Relaxed structures: amorphous Sb24Ge23Ga12Se41

A learned potential made each cell by melting and quenching, and set its density. DFT then relaxed only the atoms.

A cell of the glass (Ga9Ge18Sb19Se32), relaxed in r2SCAN-D3:
78
Lattice="12.9963 0 0 0 12.9963 0 0 0 12.9963" pbc="T T T"
Se 1.36 12.388 0.002
Ge 7.763 8.23 0.194
Sb 3.971 0.253 0.275
Se 0.731 8.551 0.495
Se 8.454 10.59 0.568
Se 4.098 9.917 0.879
Ge 9.088 1.844 1.079
Se 0.971 4.978 1.328
Ge 11.416 8.445 1.336
Sb 0.201 1.351 1.358
Ge 1.839 10.414 1.419
Ga 6.722 5.03 1.469
Se 6.963 0.547 1.628
Sb 3.113 6.367 1.555
Ge 10.771 0.281 2.128
Se 6.656 7.4 2.119
Se 4.575 4.219 2.156
Ge 10.436 10.702 2.232
Ge 6.827 11.026 2.493
Se 8.381 3.616 2.689
Se 3.833 0.429 2.959
Se 11.327 7.062 3.298
Ga 0.282 5.699 3.479
Sb 6.139 2.104 3.623
Ge 1.45 11.123 3.746
Sb 1.382 0.781 3.917
Se 8.789 10.409 4.076
Se 10.866 0.889 4.473
Se 2.268 6.498 4.766
Se 12.714 3.886 4.932
Sb 8.75 6.023 4.87
Sb 12.372 10.001 4.858
Se 5.278 9.519 5.195
Ga 9.288 12.395 5.404
Se 6.935 0.222 5.509
Ge 2.976 10.241 5.491
Se 3.482 2.952 5.904
Sb 6.07 5.829 5.87
Ge 1.694 4.503 6.075
Sb 10.057 8.01 6.516
Sb 1.162 8.532 6.637
Se 3.103 12.262 6.755
Sb 8.059 4.059 6.867
Ge 12.749 11.77 6.885
Sb 6.563 10.384 7.338
Ga 6.678 1.714 7.442
Se 10.223 11.487 7.499
Ga 5.787 7.834 7.587
Se 10.944 2.409 7.937
Sb 11.864 6.065 7.859
Ge 4.489 2.684 8.088
Se 1.218 4.749 8.324
Se 3.504 7.526 8.379
Ge 4.319 11.228 8.526
Sb 8.673 7.336 8.815
Ga 9.88 0.472 8.865
Ge 9.728 4.691 8.899
Se 1.075 0.776 9.025
Se 5.279 4.668 9.088
Se 7.564 0.498 9.26
Sb 0.527 10.2 9.258
Ge 3.08 9.492 9.653
Ge 3.078 1.661 9.857
Ga 12.316 2.051 9.981
Sb 12.742 7.558 10.125
Se 4.546 12.779 10.333
Sb 10.255 8.866 10.574
Se 10.829 0.411 11.124
Se 6.521 8.715 11.204
Se 12.504 3.995 11.293
Ge 10.079 4.263 11.367
Ga 4.832 4.451 11.434
Ge 8.811 2.089 11.601
Ga 4.169 8.757 11.744
Se 3.331 6.438 11.914
Se 7.094 4.699 12.152
Sb 2.946 2.821 12.261
Sb 10.001 6.866 12.599

A cell of the glass (Ga10Ge19Sb20Se34), relaxed in r2SCAN-D3:
83
Lattice="13.2638 0 0 0 13.2638 0 0 0 13.2638" pbc="T T T"
Se 5.367 8.096 0.127
Sb 0.393 7.719 0.208
Sb 12.999 0.85 0.411
Se 11.737 4.693 0.942
Se 7.893 5.781 1.066
Ge 7.251 3.198 1.313
Se 11.328 8.963 1.526
Se 6.348 0.329 1.965
Se 10.264 12.767 2.207
Ga 9.789 4.964 2.254
Se 7.771 9.78 2.461
Se 5.455 4.132 2.707
Ge 0.826 7.243 2.838
Se 0.424 11.557 2.777
Se 2.763 5.851 3.013
Sb 3.92 9.916 3.019
Ge 11.463 10.876 2.99
Ga 8.038 12.128 2.983
Se 2.9 1.634 3.328
Se 8.928 2.934 3.323
Ge 4.922 0.445 3.818
Se 12.724 3.377 3.985
Sb 5.502 7.737 4.031
Ga 12.512 5.82 4.087
Se 10.013 6.55 4.171
Ga 8.932 9.038 4.401
Ge 0.463 0.199 4.461
Ga 6.942 3.768 4.488
Sb 1.574 9.149 4.548
Ge 4.333 11.646 4.946
Se 11.02 9.963 5.121
Se 8.201 12.606 5.329
Sb 3.192 6.806 5.432
Sb 3.404 3.053 5.514
Se 5.794 1.825 5.653
Ge 2.222 12.399 5.929
Se 7.019 8.902 6.024
Ge 6.417 11.322 6.206
Ge 12.32 3.465 6.322
Se 6.935 5.341 6.307
Ga 9.305 5.688 6.415
Se 13.212 5.675 6.564
Se 12.105 13.058 6.636
Se 10.037 3.48 6.862
Ge 2.427 1.164 7.253
Se 1.772 10.612 7.407
Ge 0.019 1.651 7.719
Se 9.93 7.514 7.802
Ge 12.621 10.923 8.005
Ga 12.043 6.756 8.493
Ge 6.595 11.987 8.572
Sb 6.55 1.399 8.779
Sb 9.409 1.023 8.922
Se 2.285 4.264 8.912
Sb 9.251 11.428 8.883
Se 0.725 7.955 9.203
Se 3.483 0.63 9.323
Sb 5.84 4.472 9.424
Se 5.02 7.069 9.459
Sb 7.053 8.701 9.582
Ge 12.543 1.388 10.152
Se 0.074 12.34 10.157
Ga 1.164 5.873 10.267
Se 12.058 5.106 10.414
Ge 5.482 10.811 10.361
Ga 2.94 2.626 10.506
Sb 2.863 10.1 10.531
Sb 8.423 4.211 10.568
Se 10.897 8.845 10.91
Ge 9.154 12.592 11.283
Ga 3.889 7.854 11.544
Sb 6.866 1.768 11.598
Se 0.836 2.42 11.811
Se 4.739 3.539 11.835
Sb 10.583 1.529 12.05
Ge 8.732 6.361 12.144
Ge 11.256 6.487 12.347
Se 2.322 6.101 12.386
Sb 7.638 8.866 12.383
Sb 6.768 11.968 12.378
Ge 13.017 11.696 12.497
Sb 10.559 10.541 12.743
Sb 1.892 10.256 13.235

A cell of the glass (Ga10Ge19Sb20Se34), relaxed in r2SCAN-D3:
83
Lattice="13.2638 0 0 0 13.2638 0 0 0 13.2638" pbc="T T T"
Ge 4.78 0.873 0.155
Ga 0.597 9.803 0.375
Ge 10.442 6.341 0.563
Se 7.173 0.829 0.7
Se 7.429 10.11 0.969
Sb 4.876 9.109 1.143
Ge 9.831 2.529 1.425
Ga 0.705 2.736 1.433
Sb 11.348 9.891 1.385
Se 2.117 8.393 1.604
Se 2.398 4.437 1.896
Ge 6.94 12.156 2.06
Se 1.571 0.63 2.287
Se 8.589 6.453 2.3
Se 12.088 7.521 2.253
Se 10.249 0.269 2.392
Sb 5.02 3.475 2.52
Se 11.962 3.513 2.599
Se 4.549 12.258 2.882
Sb 8.048 3.556 3.375
Ga 3.698 1.319 3.512
Se 5.359 7.998 3.515
Ga 10.348 7.076 3.828
Ga 1.855 9.093 3.898
Se 13.04 10.632 3.909
Ga 0.216 0.047 4.201
Ga 2.335 4.909 4.326
Sb 11.328 1.619 4.353
Sb 8.142 12.287 4.415
Se 7.216 1.387 4.818
Se 1.044 6.961 4.873
Ge 4.075 9.449 4.946
Sb 4.913 4.96 4.957
Se 9.581 9.091 5.03
Sb 5.336 11.793 5.393
Se 11.099 5.522 5.457
Se 1.104 3.27 5.581
Ge 8.772 5.052 5.642
Ge 2.97 1.759 5.891
Ge 11.776 10.062 6.027
Ge 1.363 13.222 6.338
Sb 7.899 7.552 6.519
Se 1.894 10.962 6.731
Sb 5.151 2.852 6.936
Se 4.173 8.309 7.042
Sb 10.773 12.418 7.089
Sb 1.928 6.925 7.434
Ge 8.678 3.992 7.836
Se 9.33 1.721 7.944
Sb 12.59 8.301 7.859
Se 12.915 0.446 7.974
Se 7.083 11.027 8.14
Sb 4.574 5.11 8.587
Sb 5.217 12.743 8.848
Sb 9.58 7.694 8.887
Se 12.837 4.534 8.998
Sb 3.059 10.843 9.039
Ge 10.498 5.017 9.154
Ge 7.011 4.579 9.56
Ge 10.405 11.311 9.586
Ge 12.604 10.125 9.817
Ga 9.321 1.734 10.324
Sb 8.16 9.978 10.299
Sb 0.864 12.322 10.268
Se 6.839 2.328 10.449
Se 2.055 7.844 10.35
Sb 3.013 3.684 10.474
Se 5.784 7.783 10.778
Se 10.151 3.903 11.342
Ga 12.689 4.03 11.348
Se 10.272 13.054 11.279
Ge 7.711 6.265 11.361
Se 5.244 12.361 11.532
Ge 13.158 8.475 11.663
Ge 2.488 5.973 11.756
Ge 3.788 10.354 11.988
Ga 5.079 2.998 12.078
Se 0.447 2.166 12.384
Se 10.489 8.536 12.469
Se 0.168 5.966 12.673
Ge 4.696 6.908 12.741
Se 1.886 11.681 12.869
Se 6.187 5.019 13.143

A cell of the glass (Ga10Ge19Sb20Se34), relaxed in r2SCAN-D3:
83
Lattice="13.2638 0 0 0 13.2638 0 0 0 13.2638" pbc="T T T"
Se 12.502 6.287 0.269
Ge 2.91 11.024 0.272
Ge 8.408 1.717 0.363
Se 5.055 9.685 0.481
Sb 12.103 2.725 1.267
Ge 0.995 4.911 1.332
Se 7.984 12.727 1.312
Ge 0.47 8.427 1.46
Se 2.537 6.894 1.769
Sb 5.045 1.151 1.865
Sb 9.483 5.607 1.873
Ga 7.027 6.709 1.864
Sb 0.999 0.92 2.029
Ga 10.286 12.616 2.032
Se 5.711 4.7 2.403
Se 2.121 10.476 2.519
Sb 8.082 3.107 2.744
Ge 5.939 8.96 2.689
Sb 2.972 2.838 2.89
Se 10.493 1.582 3.055
Se 11.365 11.036 3.429
Ga 0.337 11.95 3.398
Ge 1.201 5.914 3.79
Se 13.035 7.89 3.899
Sb 4.69 12.555 4.029
Sb 7.935 10.054 4.133
Sb 10.316 6.988 4.287
Ge 4.332 8.632 4.642
Ga 5.389 4.96 4.843
Ge 3.766 1.555 5.104
Sb 13.14 1.824 5.095
Ge 3.371 6.386 5.052
Sb 7.341 12.735 5.15
Ge 9.132 3.84 5.355
Se 11.303 4.89 5.459
Sb 7.619 6.192 5.66
Ge 1.195 12.113 5.757
Se 5.528 2.857 6.032
Se 2.971 10.236 6.185
Sb 6.483 8.827 6.251
Sb 11.162 0.289 6.416
Ge 1.894 1.083 6.598
Se 9.657 9.415 7.382
Se 3.642 6.708 7.51
Se 6.413 11.897 7.527
Se 13.164 7.867 7.639
Sb 8.706 2.592 7.744
Se 12.859 11.929 7.69
Ga 2.106 8.615 7.791
Se 0.516 4.381 8.085
Ge 8.309 5.276 8.159
Ga 11.833 9.739 8.288
Se 11.091 1.851 8.524
Ga 8.162 10.643 8.751
Sb 1.035 2.046 9.023
Ga 2.572 5.095 9.026
Sb 3.028 11.999 9.332
Se 6.281 5.187 9.399
Ge 6.774 0.539 9.601
Se 3.538 2.861 9.609
Sb 10.104 6.49 9.873
Se 3.137 9.459 9.889
Se 6.675 9.237 10.15
Se 9.027 12.386 10.203
Se 11.742 9.463 10.678
Se 5.019 12.52 10.963
Se 1.079 12.207 11.061
Ge 0.032 5.62 11.238
Se 2.557 6.158 11.203
Ga 7.347 4.439 11.398
Ge 8.191 7.829 11.381
Se 9.742 4.521 11.497
Ge 1.36 9.786 11.763
Ga 10.229 10.905 11.772
Se 0.561 3.165 11.906
Se 6.631 2.228 12.04
Ge 3.03 3.566 12.082
Sb 10.794 1.539 12.22
Ge 6.807 10.924 12.293
Se 6.537 6.491 12.597
Sb 2.995 0.476 13.192
Se 8.936 9.334 13.154
Se 11.548 12.437 13.178

A cell of the glass (Ga10Ge19Sb20Se34), relaxed in r2SCAN-D3:
83
Lattice="13.2638 0 0 0 13.2638 0 0 0 13.2638" pbc="T T T"
Se 6.329 0.495 0.249
Sb 11.649 4.755 0.226
Sb 3.361 4.4 0.325
Se 7.515 3.963 0.421
Ga 1.05 10.958 0.788
Sb 4.49 7.034 0.919
Ge 7.164 6.413 0.97
Ge 0.674 8.47 1.023
Ga 5.037 11.867 1.294
Se 10.278 0.538 1.366
Ge 0.384 3.273 1.363
Ge 11.587 7.715 1.499
Se 6.429 9.993 1.556
Ga 11.504 11.711 1.605
Se 10.141 9.848 2.106
Se 1.037 5.84 2.491
Se 3.991 3.41 2.718
Sb 2.514 0.979 2.787
Se 0.275 11.921 2.85
Sb 10.483 4.682 2.991
Sb 8.485 6.943 3.214
Se 4.398 12.628 3.444
Sb 12.19 2.28 3.52
Sb 12.279 6.735 3.939
Se 7.898 2.988 4.221
Ge 2.341 4.659 4.261
Sb 6.671 5.269 4.601
Se 3.358 6.717 4.893
Ge 10.805 0.285 5.044
Sb 6.192 9.336 5.048
Ge 0.546 3.199 5.346
Sb 7.128 12.134 5.568
Se 4.223 2.884 5.848
Sb 2.166 1.17 5.853
Se 10.323 9.087 5.85
Se 2.156 10.019 6.138
Se 12.701 12.45 6.203
Ge 7.883 1.671 6.256
Ge 8.12 8.499 6.668
Se 10.283 1.824 6.983
Ga 12.133 3.566 7.132
Sb 8.038 5.807 7.087
Se 11.297 5.802 7.204
Ge 3.58 6.942 7.268
Sb 4.787 12.616 7.259
Sb 4.447 9.65 7.389
Ge 0.902 8.765 7.783
Ge 11.716 9.406 7.846
Ga 4.859 3.534 8.058
Sb 8.549 11.97 8.104
Se 5.568 5.862 8.237
Ge 1.481 6.318 8.512
Sb 11.547 12.003 8.483
Ge 1.757 1.878 8.615
Se 7.022 2.487 8.592
Se 7.731 9.611 8.743
Se 12.686 2.615 9.314
Ge 6.267 0.239 9.368
Ge 11.121 5.956 9.597
Se 1.981 12.993 9.619
Se 3.249 3.497 9.824
Se 1.698 9.805 9.848
Se 10.977 8.326 9.874
Se 9.061 4.948 10.191
Ge 2.351 7.626 10.493
Sb 13.185 4.787 10.809
Se 5.257 9.907 11.003
Se 9.778 1.415 11.251
Sb 4.904 7.391 11.31
Ge 5.029 1.239 11.508
Se 8.908 11.147 11.738
Ga 2.659 0.389 11.816
Sb 5.555 3.845 11.775
Ga 9.565 3.775 12.228
Se 1.006 7.014 12.396
Se 8.245 7.642 12.424
Se 0.635 1.685 12.55
Ga 7.046 9.797 12.54
Se 12.369 11.454 12.498
Ga 11.755 0.591 12.557
Ge 10.353 9.162 12.886
Ga 8.624 13.22 12.877
Se 3.108 11.573 13.034

A cell of the glass (Ga10Ge19Sb20Se34), relaxed in r2SCAN-D3:
83
Lattice="13.2638 0 0 0 13.2638 0 0 0 13.2638" pbc="T T T"
Sb 1.452 1.651 0.083
Sb 10.888 5.683 0.261
Se 1.639 8.335 0.427
Ga 1.888 10.849 0.607
Ge 9.201 12.707 0.643
Ga 5.152 12.812 0.715
Ga 3.897 7.358 0.804
Se 9.091 9.305 0.94
Se 12.913 11.425 1.399
Ga 7.404 7.578 1.488
Sb 5.081 2.008 1.561
Se 7.128 11.938 1.833
Se 11.732 1.498 1.934
Se 5.369 8.833 1.911
Sb 9.612 3.661 2
Se 3.887 5.326 2.098
Se 3.478 11.742 2.192
Ge 1.529 5.242 2.313
Ge 11.406 7.52 2.362
Se 7.139 4.22 2.558
Sb 2.454 0.958 2.79
Sb 0.803 7.702 2.908
Ge 8.046 6.263 3.435
Sb 13.015 13.007 3.535
Se 0.897 3.489 3.83
Se 11.21 9.892 4.114
Ge 10.407 6.194 4.272
Se 9.628 0.216 4.634
Sb 10.926 3.575 4.763
Sb 7.399 9.949 4.751
Se 1.628 11.004 4.866
Se 6.174 6.501 5.008
Se 5.779 0.944 5.236
Ga 13.047 9.681 5.663
Sb 9.75 11.122 5.915
Sb 5.387 11.7 5.868
Ge 8.017 1.193 6.044
Se 8.694 3.52 6.197
Ge 6.205 4.272 6.192
Se 0.612 7.416 6.185
Se 0.016 1.072 6.392
Se 9.985 7.172 6.407
Sb 1.328 3.315 6.515
Se 4.022 8.873 6.81
Ga 1.2 12.281 6.849
Sb 6.685 8.213 7.02
Se 12.225 4.076 7.328
Ga 12.005 6.509 7.482
Se 12.593 10.863 7.76
Ge 2.564 7.045 7.878
Ge 6.811 11.547 8.218
Se 3.026 12.59 8.244
Se 6.374 5.325 8.431
Sb 8.811 9.857 8.597
Sb 7.744 0.834 8.663
Ga 3.48 10.322 8.772
Sb 10.538 0.503 9.114
Ge 7.598 3.6 9.588
Se 11.975 7.16 9.724
Ga 12.959 9.322 9.659
Se 2.065 8.663 9.783
Se 2.02 4.033 9.921
Se 9.847 4.431 9.904
Se 5.458 10.722 10.119
Ge 9.925 11.497 10.379
Ge 1.953 1.639 10.525
Se 4.49 1.357 10.578
Se 8.12 7.833 10.884
Sb 10.862 2.471 11.254
Se 2.113 11.68 11.679
Se 8.077 12.235 11.721
Ga 4.433 12.389 11.705
Se 4.61 6.735 11.809
Sb 11.769 10.319 11.809
Ge 7.001 3.896 11.985
Ge 3.111 4.659 12.002
Ge 10.12 8.106 12.28
Ge 4.803 2.919 12.426
Ge 7.038 6.34 12.552
Sb 8.641 2.121 13.115
Ge 12.383 0.226 13.178
Sb 0.612 4.412 13.195
Ge 6.924 10.259 13.155
